Relaxed structures: I4/mmm TiH2(112) on Fm-3m TiC(100)

2 cells of TiH2(112) on 3 of TiC(100), with [11-1] along [011]; the film is strained by +1.6% and −0.5% in the plane and −1.6% along its normal. The learned potential PET-MAD placed the film on the substrate, for up to three pairs of terminations. DFT then relaxed up to 6 Å on each side of the interface, with the rest of the substrate held and the rest of the film rigid, and the same atoms of each slab alone.

The strained slab of I4/mmm TiH2(112) alone (28 H and 14 Ti atoms), relaxed in r2SCAN+rVV10:
42
Lattice="3.0589 0 0 0 9.1767 0 0 0 22.4" pbc="T T F"
H 0.035 1.878 6.538
H 0.035 4.244 6.537
H 0.035 6.467 6.538
H 0.035 8.833 6.537
Ti 1.563 0.767 6.917
Ti 1.563 5.355 6.917
Ti 0.044 3.062 8.07
Ti 0.044 7.65 8.07
H 1.573 1.984 8.228
H 1.573 4.139 8.228
H 1.573 6.573 8.228
H 1.573 8.727 8.228
Ti 1.586 0.768 9.698
H 0.058 1.943 9.681
H 0.058 4.181 9.681
Ti 1.586 5.356 9.698
H 0.058 6.531 9.681
H 0.058 8.769 9.681
H 1.611 1.92 11.206
Ti 0.082 3.062 11.206
H 1.612 4.204 11.206
H 1.611 6.508 11.206
Ti 0.082 7.65 11.206
H 1.612 8.792 11.206
Ti 1.691 0.767 12.693
H 0.159 1.928 12.719
H 0.158 4.19 12.72
Ti 1.691 5.356 12.693
H 0.159 6.516 12.719
H 0.158 8.779 12.72
H 1.724 1.988 14.137
H 1.725 4.132 14.137
H 1.724 6.577 14.137
H 1.725 8.72 14.137
Ti 0.195 3.06 14.294
Ti 0.195 7.648 14.294
Ti 1.745 0.766 15.421
Ti 1.745 5.354 15.421
H 0.212 1.862 15.846
H 0.213 4.257 15.845
H 0.212 6.45 15.846
H 0.213 8.845 15.845
